Relaxed structures: Fm-3m PbS(100) on P63/mmc MoSe2(0001)

5 cells of PbS(100) on 9 of MoSe2(0001), with [001] along [1-100]; the film is strained by +0.2% and −3.6% in the plane and +0.7% along its normal. The learned potential PET-MAD placed the film on the substrate, for up to three pairs of terminations. DFT then relaxed up to 6 Å on each side of the interface, with the rest of the substrate held and the rest of the film rigid, and the same atoms of each slab alone.

The strained slab of Fm-3m PbS(100) alone (40 Pb and 40 S atoms), relaxed in r2SCAN+rVV10:
80
Lattice="0 5.733 0 -14.8948 -2.8665 0 0 0 34.56" pbc="T T F"
Pb -9.329 0.461 6.821
Pb -3.369 0.461 6.827
Pb -12.306 3.326 6.824
Pb -6.346 3.327 6.825
Pb -0.39 3.328 6.824
S -12.275 0.463 6.902
S -6.319 0.464 6.899
S -0.357 0.465 6.9
S -9.293 3.331 6.898
S -3.334 3.331 6.901
S -9.307 0.466 9.625
S -3.349 0.464 9.626
S -12.285 3.329 9.625
S -6.329 3.334 9.625
S -0.37 3.331 9.625
Pb -12.29 0.464 9.688
Pb -6.329 0.469 9.685
Pb -0.373 0.466 9.686
Pb -9.31 3.334 9.686
Pb -3.353 3.332 9.685
S -12.293 0.468 12.794
Pb -9.314 0.468 12.794
S -6.336 0.468 12.794
Pb -3.357 0.468 12.794
S -0.378 0.468 12.794
Pb -12.293 3.334 12.794
S -9.314 3.334 12.794
Pb -6.336 3.334 12.794
S -3.357 3.334 12.794
Pb -0.378 3.334 12.794
Pb -12.293 0.468 15.786
S -9.314 0.468 15.786
Pb -6.336 0.468 15.786
S -3.357 0.468 15.786
Pb -0.378 0.468 15.786
S -12.293 3.334 15.786
Pb -9.314 3.334 15.786
S -6.336 3.334 15.786
Pb -3.357 3.334 15.786
S -0.378 3.334 15.786
S -12.293 0.468 18.779
Pb -9.314 0.468 18.779
S -6.336 0.468 18.779
Pb -3.357 0.468 18.779
S -0.378 0.468 18.779
Pb -12.293 3.334 18.779
S -9.314 3.334 18.779
Pb -6.336 3.334 18.779
S -3.357 3.334 18.779
Pb -0.378 3.334 18.779
Pb -12.293 0.468 21.771
S -9.314 0.468 21.771
Pb -6.336 0.468 21.771
S -3.357 0.468 21.771
Pb -0.378 0.468 21.771
S -12.293 3.334 21.771
Pb -9.314 3.334 21.771
S -6.336 3.334 21.771
Pb -3.357 3.334 21.771
S -0.378 3.334 21.771
S -12.287 0.465 24.938
Pb -9.311 0.466 24.877
S -6.33 0.464 24.938
Pb -3.353 0.466 24.877
S -0.372 0.465 24.938
Pb -12.29 3.333 24.877
S -9.309 3.331 24.938
Pb -6.332 3.333 24.877
S -3.351 3.331 24.938
Pb -0.374 3.333 24.877
Pb -12.297 0.461 27.739
S -9.305 0.465 27.665
Pb -6.339 0.461 27.739
S -3.348 0.465 27.665
Pb -0.381 0.461 27.739
S -12.284 3.331 27.665
Pb -9.318 3.328 27.739
S -6.327 3.331 27.665
Pb -3.36 3.328 27.739
S -0.369 3.331 27.665
